Relaxed crystal structures

Ba(N3)2 (P21/m), relaxed in r2SCAN:
{"group": "P2_1/m", "cell": {"a": 10.278, "b": 4.388, "c": 5.45, "beta": 112.33}, "sites": [["Ba", "2e", 0.2175, 0.25, 1.0456], ["N", "2e", 0.0968, 0.75, 0.2354], ["N", "2e", 0.1078, 0.75, 0.4587], ["N", "2e", 0.1164, 0.75, 0.678], ["N", "2e", 0.3341, 0.25, 0.6256], ["N", "2e", 0.4576, 0.25, 0.7153], ["N", "2e", 0.5812, 0.25, 0.8056]]}

RaN2 (C2/c), relaxed in r2SCAN:
{"group": "C2/c", "cell": {"a": 7.342, "b": 4.523, "c": 7.55, "beta": 105.17}, "sites": [["Ra", "4e", 0, 0.2038, 0.25], ["N", "8f", 0.2964, 0.1489, 0.0432]]}

Ra(N3)2 (P21/m), relaxed in r2SCAN:
{"group": "P2_1/m", "cell": {"a": 10.427, "b": 4.544, "c": 5.542, "beta": 112.11}, "sites": [["Ra", "2e", 0.2178, 0.25, 0.0469], ["N", "2e", 0.0972, 0.75, 0.2412], ["N", "2e", 0.1067, 0.75, 0.4601], ["N", "2e", 0.1137, 0.75, 0.675], ["N", "2e", 0.3363, 0.25, 0.629], ["N", "2e", 0.4579, 0.25, 0.7167], ["N", "2e", 0.5795, 0.25, 0.8047]]}

Sr2BN2(N3) (P4/mmm), relaxed in r2SCAN:
{"group": "P4/mmm", "cell": {"a": 3.443, "c": 10.775}, "sites": [["Sr", "2h", 0.5, 0.5, 0.2089], ["B", "1a", 0, 0, 0], ["N", "2g", 0, 0, 0.1244], ["N", "1b", 0, 0, 0.5], ["N", "2g", 0, 0, 0.3909]]}

KN3 (R-3m), relaxed in PBEsol:
{"group": "R-3m", "cell": {"a": 4.163, "c": 16.131}, "sites": [["K", "3a", 0, 0, 0], ["N", "3b", 0, 0, 0.5], ["N", "6c", 0, 0, 0.4268]]}
